Relaxed crystal structures

NiFe2O4 (Imma), relaxed in PBE:
{"group": "Imma", "cell": {"a": 5.892, "b": 5.929, "c": 8.288}, "sites": [["Fe", "4e", 0, 0.25, 0.1237], ["Ni", "4b", 0, 0, 0.5], ["Fe", "4d", 0.25, 0.25, 0.75], ["O", "8h", 0, 0.9889, 0.2519], ["O", "8i", 0.2598, 0.25, 0.9926]]}

Fe2O3 (R-3c), relaxed in PBE:
{"group": "R-3c", "cell": {"a": 5.007, "c": 13.87}, "sites": [["Fe", "12c", 0, 0, 0.356], ["O", "18e", 0.3098, 0, 0.25]]}

Fe3ScO6 (R3), relaxed in PBE:
{"group": "R3", "cell": {"a": 5.119, "c": 13.994}, "sites": [["Sc", "3a", 0, 0, 0.145], ["Fe", "3a", 0, 0, 0.3578], ["Fe", "3a", 0, 0, 0.6432], ["Fe", "3a", 0, 0, 0.8556], ["O", "9b", 0.3184, 0.0068, 0.2511], ["O", "9b", 0.7099, 0.0174, 0.7505]]}

Fe3AlO6 (R3), relaxed in PBE:
{"group": "R3", "cell": {"a": 4.976, "c": 13.711}, "sites": [["Al", "3a", 0, 0, 0.145], ["Fe", "3a", 0, 0, 0.3545], ["Fe", "3a", 0, 0, 0.6351], ["Fe", "3a", 0, 0, 0.8449], ["O", "9b", 0.3036, 1.002, 0.2391], ["O", "9b", 0.6788, 0.984, 0.7453]]}

Fe5Al3O12 (P1), relaxed in PBE:
{"group": "P1", "cell": {"a": 4.964, "b": 8.592, "c": 5.388, "alpha": 122.14, "beta": 90.03, "gamma": 89.98}, "sites": [["Al", "1a", 0, 0.145, 0.435], ["Al", "1a", 0.4967, 0.6396, 0.4349], ["Al", "1a", 0.4986, 0.3356, 0.5157], ["Fe", "1a", -0.0012, 0.3515, 0.062], ["Fe", "1a", 0.4975, 0.8516, 0.0642], ["Fe", "1a", -0.0029, 0.6273, 0.8937], ["Fe", "1a", 0.4998, 0.13, 0.8942], ["Fe", "1a", -0.0016, 0.8397, 0.5274], ["O", "1a", 0.3045, 0.2395, 0.7079], ["O", "1a", 0.8343, 0.3843, 0.7098], ["O", "1a", 0.8525, 0.0825, 0.7165], ["O", "1a", 0.8035, 0.7385, 0.7157], ["O", "1a", 0.3442, 0.8858, 0.7145], ["O", "1a", 0.3531, 0.5771, 0.7079], ["O", "1a", 0.684, 0.7337, 0.2358], ["O", "1a", 0.1647, 0.5894, 0.2324], ["O", "1a", 0.1416, 0.9016, 0.2327], ["O", "1a", 0.193, 0.2366, 0.238], ["O", "1a", 0.6645, 0.0943, 0.2415], ["O", "1a", 0.6415, 0.4013, 0.2412]]}

Fe5Ga3O12 (P1), relaxed in PBE:
{"group": "P1", "cell": {"a": 5.067, "b": 8.768, "c": 5.451, "alpha": 122.36, "beta": 89.8, "gamma": 90.06}, "sites": [["Ga", "1a", 0, 0.143, 0.429], ["Ga", "1a", 0.4984, 0.6398, 0.4271], ["Ga", "1a", 0.4997, 0.3467, 0.5442], ["Fe", "1a", 0.0042, 0.3573, 0.0667], ["Fe", "1a", 0.4974, 0.8529, 0.0655], ["Fe", "1a", -0.0051, 0.6389, 0.9111], ["Fe", "1a", 0.5026, 0.1332, 0.9078], ["Fe", "1a", 0.0011, 0.8481, 0.5485], ["O", "1a", 0.3031, 0.2429, 0.7313], ["O", "1a", 0.8446, 0.395, 0.732], ["O", "1a", 0.844, 0.0858, 0.734], ["O", "1a", 0.8093, 0.7472, 0.734], ["O", "1a", 0.339, 0.8968, 0.735], ["O", "1a", 0.3504, 0.5903, 0.7309], ["O", "1a", 0.6925, 0.7446, 0.2417], ["O", "1a", 0.1538, 0.5948, 0.2416], ["O", "1a", 0.1496, 0.899, 0.2416], ["O", "1a", 0.1941, 0.2451, 0.2397], ["O", "1a", 0.6546, 0.0935, 0.2442], ["O", "1a", 0.6506, 0.3988, 0.2395]]}

FeCrO3 (R-3), relaxed in PBE:
{"group": "R-3", "cell": {"a": 5.028, "c": 13.713}, "sites": [["Cr", "6c", 0, 0, 0.1564], ["Fe", "6c", 0, 0, 0.3629], ["O", "18f", 0.316, 0.0115, 0.2455]]}

FeBO3 (R-3c), relaxed in PBE:
{"group": "R-3c", "cell": {"a": 4.658, "c": 14.649}, "sites": [["Fe", "6b", 0, 0, 0], ["B", "6a", 0, 0, 0.25], ["O", "18e", 0.2976, 0, 0.25]]}
